Relaxed surfaces of YAgF4 (P3)

Miller indices refer to the conventional cell with roughly a = 6.1 Å, c = 7.2 Å. A slab's termination, or an adsorbate's site, needn't be the most stable one. Unless it was free, the lattice is the bulk crystal's, which may come from another functional.

A (11-20) slab (12 Ag, 48 F and 12 Y atoms), relaxed in r2SCAN with the first 26 atoms held:
72
Lattice="7.0304 0 0 0 10.6751 0 0 0 27.7624" pbc="T T F"
F 6.995 8.539 11.713
F 3.465 8.507 11.848
Ag 1.407 0 12.383
Ag 4.375 0 12.383
Ag 3.477 3.558 12.383
Y 6.95 3.558 12.383
Y 1.723 7.117 12.383
Y 5.238 7.117 12.383
F 5.383 2.115 13.185
F 1.556 2.161 13.186
F 1.556 4.953 13.192
F 5.383 4.975 13.232
F 5.383 8.923 13.813
F 3.465 6.885 13.854
F 6.995 6.986 13.949
F 1.556 8.899 13.853
F 3.465 0.621 14.528
F 6.995 0.488 14.568
F 6.995 3.201 14.795
F 3.465 3.169 14.93
Y 1.723 1.779 15.465
Y 5.238 1.779 15.465
Ag 1.407 5.338 15.465
Ag 4.375 5.338 15.465
Ag 3.477 8.896 15.465
Y 6.95 8.896 15.465
F 1.346 8.719 7.799
F 5.533 8.718 7.828
Ag 3.438 8.744 8.189
F 3.49 0.887 8.282
F 6.994 0.649 8.43
F 0.004 3.149 8.521
F 3.548 3.348 8.713
Y 1.752 1.834 9.342
Y 5.246 1.809 9.348
Ag 0.283 5.334 9.258
Ag 4.144 5.482 9.283
Y 6.97 9 9.372
F 1.403 7.273 10.042
F 5.451 7.281 10.067
F 1.626 10.382 10.104
F 5.348 10.398 10.172
F 1.521 3.652 10.699
F 5.449 3.663 10.669
F 3.481 1.665 10.786
F 7.01 1.688 10.906
F 3.471 5.95 11.475
F 6.972 5.811 11.569
F 5.397 7.47 16.33
F 1.519 10.297 16.328
F 5.387 10.303 16.305
F 1.54 7.517 16.367
F 3.472 1.543 16.944
F 6.965 1.681 16.946
F 1.588 3.549 16.923
F 5.329 3.597 16.851
F 6.981 5.791 17.596
F 3.43 5.934 17.581
F 6.975 8.665 17.984
F 3.623 8.642 18.202
Y 6.916 3.527 18.456
Ag 4.469 0.06 18.571
Y 1.708 6.949 18.61
Y 5.201 6.959 18.58
Ag 0.478 0.041 18.701
Ag 3.399 3.372 18.751
F 5.436 2.007 19.212
F 1.24 2.025 19.331
F 1.505 4.851 19.348
F 5.353 4.859 19.342
F 6.965 7.148 19.923
F 3.439 6.93 19.969

A (11-20) slab (12 Ag, 48 F and 12 Y atoms), relaxed in r2SCAN with the first 26 atoms held:
72
Lattice="7.0304 0 0 0 10.6751 0 0 0 27.6251" pbc="T T F"
F 6.995 8.539 11.673
F 3.465 8.507 11.808
Ag 1.407 0 12.342
Ag 4.375 0 12.342
Ag 3.477 3.558 12.342
Y 6.95 3.558 12.342
Y 1.723 7.117 12.342
Y 5.238 7.117 12.342
F 5.383 2.115 13.144
F 1.556 2.161 13.145
F 1.556 4.953 13.151
F 5.383 4.975 13.191
F 3.465 6.885 13.813
F 1.556 8.899 13.812
F 5.383 8.923 13.773
F 6.995 6.986 13.908
F 6.995 0.488 14.527
F 3.465 0.621 14.487
F 6.995 3.201 14.754
F 3.465 3.169 14.889
Y 1.723 1.779 15.424
Y 5.238 1.779 15.424
Ag 1.407 5.338 15.424
Ag 4.375 5.338 15.424
Ag 3.477 8.896 15.424
Y 6.95 8.896 15.424
Ag 2.027 7.361 7.265
F 0.088 8.123 7.5
F 4.01 6.906 7.565
F 3.465 0.626 8.317
F 6.921 0.314 8.398
F 6.979 2.799 8.429
F 3.499 3.101 8.633
Ag 3.488 8.854 9.131
Ag 4.119 5.337 9.217
Y 5.224 1.733 9.308
Y 1.723 1.799 9.312
Y 6.954 8.959 9.449
F 5.353 7.525 10.038
F 1.578 7.556 10.027
F 1.657 10.285 10.046
F 5.243 10.259 10.119
F 5.414 3.554 10.645
F 1.502 3.51 10.706
F 3.46 1.574 10.772
F 6.97 1.525 10.857
F 3.487 5.96 11.42
F 6.975 5.883 11.489
F 5.343 7.408 16.113
F 1.59 7.496 16.161
F 1.513 10.281 16.322
F 5.408 10.286 16.317
F 5.349 3.64 16.842
F 3.471 1.541 16.895
F 6.986 1.693 16.941
F 1.602 3.599 16.896
F 6.988 5.846 17.478
F 3.427 5.823 17.797
F 6.95 8.456 17.763
F 3.474 8.352 17.982
Y 5.222 7.036 18.324
Y 6.968 3.595 18.445
Y 1.687 7.097 18.374
Ag 3.477 3.337 18.664
Ag 1.457 10.646 18.836
Ag 5.531 10.561 18.933
F 5.537 2.131 19.252
F 1.405 2.195 19.283
F 5.491 5.091 19.373
F 1.367 5.156 19.413
F 5.38 8.47 19.844
F 1.559 8.596 19.829

A (2-1-11) slab (12 Ag, 48 F and 12 Y atoms), relaxed in r2SCAN with the first 27 atoms held:
72
Lattice="9.3494 0 0 3.2551 8.7645 0 0 0 26.3753" pbc="T T F"
F 9.571 2.038 11.24
Y 5.226 1.467 11.292
F 2.959 1.616 11.441
F 7.863 8.043 11.397
F 6.83 5.506 11.857
Ag 11.631 8.088 11.889
F 9.863 4.724 11.973
Y 4.55 5.331 12.016
F 5.243 7.506 12.226
F 6.99 0.991 12.684
F 5.394 3.282 12.689
Ag 7.901 3.327 12.72
F 2.787 3.945 12.744
Ag 1.258 0.875 13.081
F 2.923 6.37 13.295
F 9.547 7.233 13.311
Y 7.194 7.169 13.427
F 4.669 0.644 13.519
Y 10.512 5.143 14.114
F 5.508 5.714 14.063
F 9.894 2.954 14.22
F 8.246 5.292 14.263
F 8.862 0.418 14.68
Ag 4.313 2.999 14.711
Y 6.582 0.243 14.838
F 5.8 8.4 14.795
F 7.275 2.417 15.048
F 11.128 7.426 7.106
F 4.582 5.547 7.282
F 7.263 1.342 7.64
F 7.614 7.17 8.031
Y 9.393 8.26 8.214
Y 3.044 6.278 8.541
F 2.435 4.246 8.604
Ag 5.796 4.188 8.568
F 4.736 0.967 9.149
F 1.501 1.776 9.065
Y 8.661 1.739 9.27
F 9.248 3.817 9.331
F 10.15 6.558 9.255
F 3.252 8.365 9.317
Ag 5.869 8.427 9.789
Ag 7.926 5.681 9.894
F 4.973 6.19 9.871
F 7.007 0.316 10.13
F 6.824 2.811 10.136
F 4.244 3.571 10.482
Y 1.889 3.492 10.606
F 2.697 5.708 10.742
F 2.967 4.712 15.533
F 10.677 6.962 15.537
F 8.083 7.636 15.482
Ag 3.897 6.982 15.618
F 2.269 2.102 16.031
F 4.992 1.297 16.087
Ag 6.375 4.617 16.063
Y 9.199 2.116 16.317
F 9.97 4.373 16.323
Y 3.239 0.057 16.907
F 7.537 0.627 16.949
F 5.88 6.75 17.041
F 0.919 0.193 17.121
Ag 8.642 5.972 17.421
F 7.754 3.347 17.489
Y 2.598 3.726 17.592
F 4.706 4.059 17.673
Ag 11.542 7.496 17.89
F 8.124 8.056 18.145
F 10.202 2.635 18.237
Ag 5.921 2.041 18.259
F 3.459 1.772 18.363
F 2.064 5.49 18.673

A (01-11) slab (9 Ag, 36 F and 9 Y atoms), relaxed in r2SCAN with the first 18 atoms held:
54
Lattice="6.1633 0 0 -3.0816 8.827 0 0 0 27.2788" pbc="T T F"
F -0.897 3.494 11.936
Y 0 5.675 11.901
F -0.534 7.904 11.955
F 0.849 1.696 12.233
F 3.885 5.773 12.306
Ag 3.082 8.149 12.257
F 1.566 4.196 12.86
Ag 3.082 1.113 13.131
F 1.47 6.62 13.422
Y 0 2.876 14.027
F -0.67 5.135 14.097
F 5.227 0.763 14.176
F 3.884 3.194 14.206
Y 3.082 5.315 14.409
F -2.273 7.462 14.53
F 1.471 1.323 14.914
Ag 0 7.576 14.926
F 1.43 4.084 15.378
F 2.89 4.494 7.203
F 2.403 0.499 7.711
Y 3.044 2.522 7.97
Ag 0.383 5.071 8.05
F 0.842 2.755 8.072
F 1.008 7.222 8.13
F 4.688 1.112 8.611
Ag 3.066 6.351 8.911
F 4.61 3.542 9.183
Y 0.04 8.427 9.711
F -0.961 6.342 9.861
F -2.234 8.794 9.877
F 2.41 1.955 9.987
Y 0.007 2.058 10.153
F 0.844 4.217 10.304
F 1.482 6.872 10.686
Ag 3.089 4.184 10.9
F 4.524 0.829 11.087
Y 0.015 0.105 16.192
F -0.55 2.315 16.199
F 2.16 6.708 16.173
F 3.947 4.869 16.444
F 3.873 0.242 16.515
Ag 3.064 2.557 16.665
F -1.494 7.323 16.987
Ag 0.07 4.105 17.61
F 1.542 0.938 17.675
Y 3.128 6.071 18.232
F 2.364 8.299 18.247
F 2.227 4.06 18.412
Y -0.032 8.251 18.501
F 0.931 6.293 18.715
F -1.543 4.748 19.199
Ag 4.042 2.724 19.493
F -1.689 7.306 19.533
F 3.52 0.77 20.051
